Relaxed structures from a DFT study of these cases:
- a regular As-As bond with added 2 H near the interface of Al2O3 on As-terminated In0.5Ga0.5As(001)
- a regular As-As bond near the interface of Al2O3 on As-terminated In0.5Ga0.5As(001)

They can include metastable forms and reference structures, such as a clean host or a free molecule. Learned potentials proposed many of the starting structures, and made any amorphous part.

A periodic cell (Al58As56Ga24H6In24O81, charge +3, net moment 1 μB), relaxed in r2SCAN:
249
Lattice="11.849 0 0 0 11.7451 0 -0.5169 -0.4714 31.2563" pbc="T T T"
As 0.907 0.71 0.224
As 4.116 4.666 0.195
As 7.96 2.053 0.275
As 8.138 7.694 0.263
As 10.619 4.786 0.392
H 5.21 5.698 0.427
As 0.637 6.46 0.492
As 9.583 9.676 0.65
As 3.988 9.911 0.654
In 11.77 2.728 1.577
In 5.72 2.919 1.687
In 5.95 8.58 1.708
Ga 2.585 11.624 1.746
Ga 8.519 -0.024 1.77
Ga 2.566 5.631 1.877
Ga 9.008 5.891 1.874
In 11.647 8.559 1.892
As 4.116 1.34 3.09
As 10.07 1.359 3.126
As 7.374 4.394 3.11
As 4.096 7.181 3.122
As 1.385 4.074 3.319
As 1.389 10.079 3.271
As 7.295 10.161 3.292
As 10.118 7.245 3.535
Ga 8.669 2.802 4.593
Ga 2.829 2.728 4.729
In 5.696 5.718 4.654
Ga 2.783 8.627 4.694
In 5.635 11.627 4.684
In 11.581 11.583 4.663
In 11.695 5.607 4.799
Ga 8.668 8.716 4.824
As 1.408 1.25 6.132
As 7.307 1.333 6.092
As 4.163 4.217 6.165
As 9.998 4.189 6.173
As 1.436 7.154 6.169
As 7.261 7.189 6.166
As 4.095 10.117 6.162
As 10.056 10.149 6.229
In 5.743 2.747 7.648
In 11.645 2.718 7.596
Ga 2.773 5.678 7.608
Ga 8.637 5.696 7.613
In 11.653 8.609 7.644
In 5.683 8.651 7.645
Ga 8.648 11.616 7.604
Ga 2.724 11.546 7.65
As 1.381 4.222 9.046
As 4.117 1.274 9.101
As 10.034 1.278 9.07
As 7.306 4.237 9.122
As 4.105 7.135 9.079
As 10.006 7.151 9.09
As 1.383 10.074 9.132
As 7.295 10.134 9.07
Ga 8.697 2.741 10.525
Ga 2.739 2.772 10.518
In 11.589 5.629 10.527
Ga 8.627 8.649 10.537
In 5.67 5.689 10.576
Ga 2.74 8.555 10.554
In 5.709 11.548 10.59
In 11.595 11.544 10.557
As 1.343 1.333 11.961
As 7.338 1.309 12.018
As 10.049 4.134 12.047
As 1.335 7.081 12
As 7.258 7.173 12.024
As 4.141 9.988 12.004
As 9.979 10.105 12.032
As 4.077 4.213 12.059
Ga 2.731 11.54 13.263
Ga 8.623 5.635 13.374
In 11.546 8.539 13.409
Ga 8.661 -0.135 13.525
In 5.759 2.78 13.478
Ga 2.65 5.629 13.517
In -0.191 2.713 13.587
In 5.706 8.588 13.618
As 4.167 1.138 14.721
As 1.272 10.177 14.685
As 9.964 7.015 14.852
As 7.288 4.307 15.001
As 3.945 7.107 15.015
As 7.4 10.103 15.008
As 10.078 1.278 15.14
As 1.395 4.117 15.162
Ga 2.599 8.837 16.203
Ga 2.854 2.382 16.328
In 11.512 5.658 16.449
Ga 8.747 8.485 16.413
In 5.573 11.404 16.363
Ga 8.637 2.841 16.453
In 5.525 5.611 16.491
In 11.574 11.285 16.502
As 6.61 7.793 17.527
As 0.657 7.859 17.509
H 8.388 0.247 17.738
As 1.974 0.445 17.752
As 7.277 1.277 17.782
As 4.54 3.415 17.791
As 3.677 10.332 17.88
As 10.563 9.322 17.972
As 9.945 4.497 18.241
H 6.626 5.814 18.789
H 1.104 7.625 18.938
Al 2.938 4.035 19.348
H 4.085 0.062 19.535
O 9.686 -0.136 19.705
O 1.371 4.75 19.728
O 6.82 5.538 19.734
O 0.02 2.034 19.889
Al -0.192 3.827 19.856
Al 6.94 8.069 19.861
Al 8.66 5.725 19.956
Al 1.539 1.099 20.057
O 6.971 9.806 20.102
O 4.673 0.468 20.23
Al 7.545 1.816 20.171
O 2.729 2.48 20.39
Al 10.449 1.144 20.509
Al 4.51 2.229 20.546
O 9.18 2.415 20.54
O 3.801 5.222 20.485
O 8.633 7.493 20.459
Al 8.437 10.775 20.48
O 6.176 2.831 20.688
Al 5.815 10.958 20.815
Al 5.43 5.789 20.883
Al 2.126 5.901 21.021
O 5.526 7.57 21.009
O 7.246 0.272 21.05
O 1.183 -0.063 21.28
O 2.677 7.569 21.395
O 11.166 3.92 21.596
O 8.741 5.021 21.597
O 0.407 6.451 21.602
Al 9.862 8.281 21.656
O -0.285 8.944 21.839
O 9.152 9.916 21.843
Al 9.353 3.394 22.045
Al 4.179 8.376 21.992
O 4.789 10.13 22.016
O 10.552 0.81 22.275
O 4.369 2.795 22.329
Al 6.173 3.371 22.443
O 6.243 5.193 22.363
Al 1.112 7.913 22.388
Al 0.678 10.456 22.368
O 2.01 4.825 22.487
Al 0.203 5.048 22.637
O 7.813 2.637 22.668
Al 2.757 3.314 22.884
Al 7.938 5.966 22.923
O 9.346 7.198 22.986
O 1.977 9.453 23.018
Al 9.757 10.87 23.222
Al 11.438 1.909 23.361
O 1.276 2.492 23.351
Al 4.805 11.031 23.632
O 5.894 0.817 23.676
O 10.128 3.068 23.692
O 4.162 7.777 23.687
O 11.434 10.766 23.81
O 8.493 0.062 23.991
Al 7.495 1.517 23.994
O 1.273 7.356 24.088
O 3.561 0.561 24.151
O 7.127 7.156 24.174
O 6.073 3.2 24.282
O -0.378 5.225 24.325
O 8.309 4.908 24.388
O 6.165 10.096 24.392
Al 4.671 1.961 24.504
O 9.09 9.487 24.503
O 3.298 3.337 24.645
Al 8.853 7.763 24.613
Al 2.609 8.613 24.575
Al 5.443 7.23 24.771
Al 9.971 4.363 24.925
O 3.794 10.002 24.858
O -0.019 1.418 25.027
Al 7.76 10.498 24.983
Al 6.694 4.623 25.126
Al 1.524 2.397 25.256
O 5.163 5.531 25.271
Al 0.843 6.141 25.321
Al -0.119 -0.276 25.405
Al 3.037 -0.278 25.705
O 7.906 1.685 25.797
Al 3.653 4.665 25.841
O 2.501 5.926 25.933
O 9.604 6.989 25.943
O 1.375 10.753 25.935
Al 5.363 9.88 26.017
O 2.487 1.326 26.307
O 4.983 1.963 26.293
O 1.004 3.703 26.263
O 5.366 8.12 26.308
O 2.274 8.46 26.347
O 10.32 0.044 26.477
O 9.868 3.485 26.454
Al 9.548 1.688 26.595
O 7.154 10.273 26.611
Al 6.592 2.319 26.811
O 6.826 4.082 26.766
O 0.323 6.741 26.908
O 4.439 11.126 26.899
Al 10.602 7.568 27.249
O 11.169 9.265 27.269
Al 1.158 9.567 27.358
O 3.555 3.873 27.46
Al 2.167 6.982 27.492
Al 3.523 2.055 27.572
Al 1.12 3.671 28
Al 5.238 7.62 28.038
Al 10.645 10.839 27.998
O 3.863 6.531 28.249
Al 9.713 3.712 28.319
Al 7.724 10.021 28.282
O 9.403 1.935 28.367
Al 6.776 4.846 28.361
O 6.618 6.583 28.407
O 8.437 8.463 28.365
O 0.489 11.147 28.372
O 6.928 2.029 28.474
O 1.881 2.149 28.639
O 11.373 4.112 28.696
O 1.704 5.318 28.695
O 1.788 8.444 28.7
O 9.078 11.117 28.746
Al 4.779 11.238 28.668
O 8.484 4.919 28.761
O 10.36 6.761 28.83
O 4.72 9.149 28.785
O 4.478 1.346 28.926
Al 3.651 4.898 28.991
O 6.569 11.17 29.026
Al 8.459 6.854 29.081
Al 8.033 0.807 29.238
O 5.448 4.108 29.242
O 2.989 11.04 29.185
Al -0.068 5.745 29.344
Al 1.567 0.472 29.364
Al 3.086 9.278 29.566
Al 5.689 2.365 29.743
H 9.487 9.408 30.477

A periodic cell (Al58As56Ga24H6In24O81, charge +3, net moment 1 μB), relaxed in r2SCAN:
249
Lattice="11.849 0 0 0 11.7451 0 -0.5169 -0.4714 31.2563" pbc="T T T"
As 0.924 0.724 0.23
As 4.117 4.676 0.197
As 7.938 2.045 0.256
As 8.15 7.708 0.268
As 10.647 4.82 0.4
H 5.212 5.714 0.398
As 0.663 6.492 0.487
As 9.598 9.692 0.641
As 4.005 9.929 0.641
In 11.796 2.754 1.572
In 5.738 2.949 1.685
In 5.968 8.604 1.705
Ga 2.617 11.65 1.74
Ga 8.533 -0.006 1.762
Ga 2.587 5.657 1.88
Ga 9.032 5.921 1.882
In 11.672 8.592 1.885
As 4.146 1.365 3.093
As 10.092 1.382 3.116
As 7.403 4.417 3.111
As 4.125 7.204 3.125
As 1.41 4.098 3.322
As 1.423 10.105 3.27
As 7.32 10.182 3.291
As 10.152 7.276 3.537
Ga 8.704 2.829 4.591
Ga 2.863 2.758 4.728
In 5.734 5.749 4.656
Ga 2.82 8.657 4.696
In 11.618 11.617 4.655
In 5.673 11.659 4.684
In 11.731 5.64 4.801
Ga 8.705 8.749 4.824
As 1.446 1.281 6.134
As 7.346 1.364 6.097
As 4.202 4.247 6.166
As 10.036 4.218 6.175
As 1.477 7.184 6.173
As 7.303 7.22 6.169
As 4.139 10.148 6.166
As 10.098 10.183 6.227
Ga 8.698 -0.093 7.607
In 5.787 2.786 7.649
In 11.692 2.757 7.599
Ga 2.82 5.711 7.614
Ga 8.682 5.731 7.615
In 11.701 8.647 7.644
In 5.737 8.69 7.651
Ga 2.772 11.582 7.651
As 4.167 1.311 9.107
As 10.085 1.315 9.076
As 1.431 4.257 9.056
As 7.353 4.272 9.129
As 4.159 7.17 9.081
As 10.058 7.187 9.093
As 1.435 10.109 9.135
As 7.355 10.169 9.08
Ga 2.794 2.809 10.528
Ga 8.75 2.783 10.531
In 11.643 5.673 10.534
Ga 8.698 8.691 10.549
In 5.771 -0.152 10.593
In 11.655 -0.159 10.558
In 5.726 5.731 10.584
Ga 2.8 8.595 10.554
As 7.406 1.344 12.03
As 1.399 1.368 11.974
As 1.395 7.125 12.003
As 7.321 7.218 12.028
As 4.203 10.033 12.004
As 10.102 4.177 12.054
As 4.134 4.256 12.071
As 10.065 10.141 12.053
Ga 2.792 -0.17 13.272
Ga 8.687 5.689 13.382
In -0.194 8.6 13.445
Ga 8.748 -0.092 13.536
In 5.826 2.824 13.479
Ga 2.699 5.675 13.525
In -0.138 2.756 13.593
In 5.777 8.643 13.616
As 4.214 1.194 14.722
As 1.396 10.213 14.754
As 10.057 7.059 14.855
As 7.346 4.362 15.001
As 3.998 7.181 15.006
As 7.477 10.153 15.011
As 10.166 1.309 15.171
As 1.445 4.157 15.17
Ga 2.923 2.443 16.344
Ga 2.737 8.896 16.309
In 5.656 11.495 16.338
Ga 8.706 2.893 16.435
In 5.532 5.654 16.45
Ga 8.877 8.561 16.397
In -0.262 5.707 16.476
In -0.125 11.359 16.563
As 6.756 7.777 17.487
As 0.754 7.901 17.548
H 8.405 0.343 17.759
As 7.295 1.38 17.754
As 4.564 3.502 17.806
As 2.119 0.505 17.854
As 10.667 9.38 17.999
As 3.878 10.415 17.994
As 9.999 4.485 18.234
H 6.593 5.55 18.82
H 6.743 9.684 18.822
H 1.159 7.643 18.985
Al 2.952 4.037 19.403
O 9.608 -0.186 19.714
O 1.364 4.753 19.721
O 6.833 5.58 19.777
Al 6.939 7.815 19.847
O 6.894 9.709 19.821
O 0.051 1.97 19.908
Al -0.16 3.763 19.858
Al 8.729 5.664 19.973
Al 1.656 1.084 20.173
Al 7.447 1.8 20.17
O 4.277 0.515 20.502
Al 10.435 1.093 20.474
O 9.129 2.35 20.512
O 3.78 5.219 20.544
O 8.638 7.434 20.469
Al 8.315 10.775 20.463
Al 5.395 10.986 20.537
O 2.684 2.615 20.603
O 6.1 2.848 20.715
O 7 0.168 20.833
Al 4.446 2.16 20.753
Al 5.407 5.726 20.941
Al 2.077 5.9 21.031
O 5.525 7.505 21.011
O 1.147 -0.072 21.343
O 2.628 7.563 21.393
O 11.142 3.885 21.575
O 8.735 4.968 21.611
O 0.346 6.444 21.599
Al 9.807 8.271 21.67
O 9.008 9.885 21.817
O -0.361 8.944 21.866
O 4.767 10.039 21.945
Al 9.337 3.322 22.024
Al 4.156 8.328 21.98
O 10.5 0.765 22.248
O 6.251 5.163 22.4
Al 1.052 7.896 22.405
Al 0.633 10.441 22.402
O 4.382 2.804 22.478
Al 6.181 3.349 22.482
O 1.958 4.835 22.499
O 7.792 2.56 22.634
Al 0.153 5.029 22.629
Al 2.695 3.297 22.821
Al 7.942 5.923 22.946
O 9.311 7.175 22.992
O 1.909 9.42 23.041
Al 9.701 10.845 23.195
Al 11.412 1.848 23.342
O 1.228 2.474 23.32
Al 4.787 11.01 23.548
O 5.868 0.794 23.678
O 10.101 3.011 23.673
O 4.132 7.726 23.673
O 11.372 10.757 23.818
O 8.449 0.044 23.97
Al 7.455 1.502 24.017
O 3.528 0.533 24.105
O 1.233 7.313 24.094
O 7.104 7.102 24.197
O 6.119 3.16 24.314
O 11.427 5.191 24.318
O 6.125 10.057 24.344
Al 4.625 1.955 24.448
O 8.308 4.866 24.396
O 9.046 9.466 24.468
O 3.224 3.323 24.636
Al 8.818 7.745 24.624
Al 2.574 8.579 24.572
Al 5.408 7.191 24.767
O 3.762 9.975 24.815
Al 9.959 4.294 24.914
Al 7.71 10.474 24.946
O -0.033 1.396 25.014
Al 6.689 4.615 25.142
Al 1.504 2.397 25.228
O 5.136 5.489 25.263
Al 0.817 6.082 25.325
Al -0.149 -0.29 25.408
Al 3.01 -0.295 25.659
O 7.878 1.645 25.812
Al 3.617 4.635 25.827
O 2.484 5.912 25.931
O 1.347 10.733 25.925
O 9.569 6.992 25.957
Al 5.316 9.855 25.968
O 0.964 3.704 26.239
O 2.453 1.305 26.276
O 4.938 1.961 26.259
O 5.328 8.096 26.292
O 2.251 8.445 26.345
O 10.298 0.029 26.481
O 9.845 3.444 26.453
Al 9.51 1.656 26.612
O 7.114 10.242 26.576
Al 6.547 2.304 26.791
O 6.813 4.067 26.776
O 0.301 6.711 26.906
O 4.406 11.103 26.863
Al 10.589 7.55 27.248
O 11.149 9.247 27.267
Al 1.139 9.557 27.354
Al 3.49 2.033 27.538
O 3.517 3.852 27.451
Al 2.145 6.968 27.484
Al 1.092 3.657 27.98
Al 5.212 7.603 28.026
Al 10.616 10.815 27.995
O 3.838 6.515 28.247
Al 7.686 10.006 28.249
Al 9.686 3.694 28.316
O 9.368 1.919 28.38
Al 6.753 4.828 28.369
O 6.592 6.567 28.41
O 8.402 8.452 28.363
O 0.457 11.13 28.374
O 6.889 2.006 28.454
O 1.845 2.129 28.61
Al 4.746 11.214 28.631
O 11.346 4.097 28.686
O 1.681 5.294 28.693
O 1.764 8.427 28.697
O 9.041 11.1 28.726
O 8.462 4.902 28.77
O 10.338 6.75 28.832
O 4.695 9.133 28.769
O 4.441 1.324 28.898
Al 3.619 4.879 28.98
O 6.536 11.155 28.996
Al 8.438 6.845 29.076
Al 7.992 0.787 29.221
O 5.416 4.085 29.231
O 2.959 11.019 29.158
Al 1.546 0.459 29.346
Al -0.091 5.727 29.343
Al 3.064 9.263 29.556
Al 5.651 2.339 29.72
H 9.497 9.417 30.465

A periodic cell (Al58As56Ga24H6In24O81, charge +3, net moment 1 μB), relaxed in r2SCAN:
249
Lattice="11.849 0 0 0 11.7451 0 -0.5169 -0.4714 31.2563" pbc="T T T"
As 0.916 0.717 0.225
As 4.118 4.668 0.193
As 7.948 2.052 0.26
As 8.14 7.701 0.261
As 10.624 4.794 0.385
H 5.21 5.706 0.411
As 0.64 6.469 0.468
As 9.588 9.682 0.642
As 4.007 9.934 0.659
In 11.776 2.739 1.571
In 5.723 2.933 1.683
In 5.959 8.589 1.709
Ga 2.594 11.638 1.749
Ga 8.521 -0.017 1.761
Ga 2.566 5.644 1.864
Ga 9.015 5.9 1.87
In 11.658 8.566 1.877
As 4.124 1.356 3.091
As 10.072 1.371 3.117
As 7.38 4.405 3.106
As 4.099 7.192 3.114
As 1.39 4.089 3.312
As 1.394 10.089 3.265
As 7.303 10.173 3.288
As 10.128 7.259 3.527
Ga 8.676 2.815 4.587
In 5.703 5.734 4.648
Ga 2.835 2.746 4.724
Ga 2.79 8.64 4.688
In 5.645 11.64 4.679
In 11.588 11.598 4.654
In 11.703 5.622 4.792
Ga 8.68 8.732 4.817
As 1.415 1.267 6.125
As 7.314 1.348 6.088
As 4.169 4.235 6.162
As 10.004 4.204 6.167
As 1.443 7.169 6.164
As 7.268 7.209 6.158
As 4.104 10.131 6.156
As 10.065 10.166 6.224
Ga 8.658 -0.112 7.6
In 11.655 2.738 7.59
In 5.75 2.765 7.641
Ga 2.779 5.696 7.608
Ga 8.643 5.716 7.602
In 11.662 8.626 7.637
In 5.694 8.671 7.643
Ga 2.737 11.565 7.641
As 1.387 4.241 9.048
As 4.126 1.293 9.097
As 10.042 1.299 9.065
As 7.311 4.261 9.112
As 4.113 7.155 9.075
As 10.014 7.168 9.083
As 1.395 10.093 9.12
As 7.305 10.154 9.072
Ga 2.75 2.791 10.516
Ga 8.706 2.773 10.512
In 11.593 5.652 10.527
Ga 2.749 8.579 10.548
Ga 8.64 8.665 10.533
In 11.614 11.568 10.542
In 5.674 5.706 10.573
In 5.724 11.576 10.591
As 1.35 1.356 11.959
As 7.347 1.357 12.012
As 10.052 4.154 12.048
As 1.344 7.104 11.995
As 7.265 7.189 12.019
As 4.148 10.016 11.997
As 10.006 10.124 12.018
As 4.083 4.232 12.062
Ga 2.739 -0.179 13.262
Ga 8.614 5.644 13.377
In 11.572 8.57 13.412
Ga 8.703 -0.086 13.481
In 5.771 2.818 13.496
Ga 2.65 5.649 13.517
In -0.181 2.738 13.588
In 5.698 8.595 13.604
As 4.162 1.178 14.725
As 1.314 10.189 14.7
As 9.979 7.024 14.831
As 7.402 10.178 14.925
As 7.294 4.332 15.043
As 3.956 7.105 15.013
As 10.098 1.292 15.146
As 1.396 4.134 15.176
Ga 2.683 8.876 16.219
Ga 8.801 8.604 16.289
In 5.582 11.445 16.342
Ga 2.878 2.419 16.359
Ga 8.658 2.845 16.469
In 11.495 5.658 16.464
In -0.152 11.389 16.513
In 5.536 5.645 16.562
As 6.536 7.994 17.289
As 0.694 7.866 17.473
H 8.389 0.25 17.753
As 2.061 0.469 17.836
As 7.275 1.281 17.79
As 4.54 3.459 17.837
As 10.607 9.355 17.872
As 3.766 10.337 17.925
As 9.918 4.432 18.23
H 1.072 7.657 18.926
H 6.802 9.803 18.885
Al 2.949 4.054 19.422
H 9.792 7.862 19.398
Al 6.353 7.82 19.597
O 9.661 -0.223 19.728
O 1.346 4.751 19.741
O 0.05 1.969 19.923
Al -0.191 3.763 19.851
Al 8.663 5.72 19.948
O 6.866 9.703 19.882
O 6.918 6.158 20.037
Al 1.646 1.095 20.151
Al 7.492 1.765 20.199
O 9.463 7.387 20.218
O 4.493 0.542 20.33
Al 10.453 1.074 20.495
O 9.161 2.326 20.54
Al 8.406 10.705 20.509
Al 4.506 2.196 20.635
O 2.702 2.586 20.584
O 3.786 5.224 20.564
O 6.177 2.873 20.697
Al 5.55 11.036 20.71
O 7.151 0.141 20.969
Al 5.396 5.85 21.003
Al 2.057 5.886 21.047
O 5.197 7.642 20.981
O 1.258 -0.056 21.371
O 2.546 7.548 21.398
O 11.134 3.887 21.572
O 8.714 4.983 21.584
O 0.306 6.443 21.686
Al 10.042 8.23 21.717
O 9.145 9.812 21.825
O -0.208 8.986 21.906
Al 9.341 3.351 22.018
O 4.753 10.129 22.021
Al 3.95 8.468 22.056
O 10.556 0.727 22.265
O 4.407 2.779 22.418
O 6.209 5.184 22.445
Al 0.776 10.457 22.439
Al 6.181 3.361 22.468
O 1.958 4.815 22.504
Al 1.092 7.871 22.458
O 7.806 2.586 22.652
Al 0.154 4.99 22.655
Al 2.723 3.271 22.785
Al 7.911 5.914 22.925
O 9.273 7.184 22.931
O 2.095 9.401 23.009
Al 9.784 10.827 23.203
O 1.246 2.471 23.317
Al 11.431 1.845 23.353
Al 4.82 11.029 23.622
O 5.901 0.796 23.703
O 10.123 3.018 23.67
O 4.108 7.741 23.714
O -0.382 10.739 23.838
O 8.506 0.032 23.959
Al 7.5 1.489 24.004
O 3.556 0.541 24.143
O 7.106 7.112 24.192
O 1.222 7.389 24.166
O 6.108 3.176 24.306
O 11.441 5.197 24.341
O 8.312 4.876 24.386
O 6.171 10.063 24.375
Al 4.654 1.968 24.461
O 9.098 9.459 24.473
O 3.25 3.321 24.618
Al 8.822 7.739 24.596
Al 2.625 8.582 24.644
Al 5.414 7.205 24.774
Al 9.96 4.302 24.917
O 3.807 9.987 24.874
O -0.004 1.397 25.024
Al 7.766 10.475 24.956
Al 6.686 4.622 25.131
Al 1.538 2.399 25.226
O 5.14 5.505 25.279
Al -0.101 -0.288 25.432
Al 0.815 6.104 25.354
Al 3.051 -0.284 25.706
O 7.907 1.644 25.8
Al 3.62 4.64 25.821
O 2.488 5.922 25.937
O 9.605 6.999 25.922
O 1.393 10.724 25.946
Al 5.374 9.867 26.007
O 0.998 3.702 26.243
O 2.474 1.313 26.299
O 4.961 1.969 26.27
O 5.364 8.105 26.308
O 2.296 8.447 26.404
O 10.328 0.03 26.487
O 9.861 3.448 26.454
Al 9.537 1.659 26.613
O 7.17 10.257 26.59
Al 6.577 2.306 26.785
O 6.835 4.07 26.765
O 0.308 6.721 26.942
O 4.46 11.121 26.895
Al 10.581 7.569 27.25
O 11.174 9.256 27.28
Al 1.164 9.557 27.39
O 3.536 3.86 27.451
Al 2.164 6.961 27.519
Al 3.519 2.042 27.555
Al 1.12 3.659 27.985
Al 5.232 7.607 28.039
Al 10.645 10.825 28.007
Al 9.708 3.695 28.324
O 3.862 6.517 28.26
O 8.441 8.447 28.345
Al 7.726 10.006 28.265
O 9.396 1.918 28.381
O 6.916 2.002 28.447
Al 6.773 4.831 28.358
O 6.614 6.57 28.41
O 0.487 11.139 28.379
O 1.874 2.139 28.63
O 11.37 4.105 28.679
O 1.705 5.304 28.69
O 1.775 8.424 28.738
O 9.074 11.103 28.743
Al 4.776 11.22 28.662
O 8.478 4.901 28.765
O 10.339 6.751 28.828
O 4.716 9.134 28.788
O 4.468 1.33 28.917
Al 3.649 4.878 28.985
O 6.568 11.148 29.015
Al 8.451 6.843 29.08
Al 8.019 0.79 29.23
O 5.442 4.087 29.229
O 2.983 11.023 29.171
Al -0.072 5.745 29.312
Al 1.571 0.468 29.361
Al 3.085 9.265 29.578
Al 5.686 2.345 29.723
H 9.489 9.411 30.468
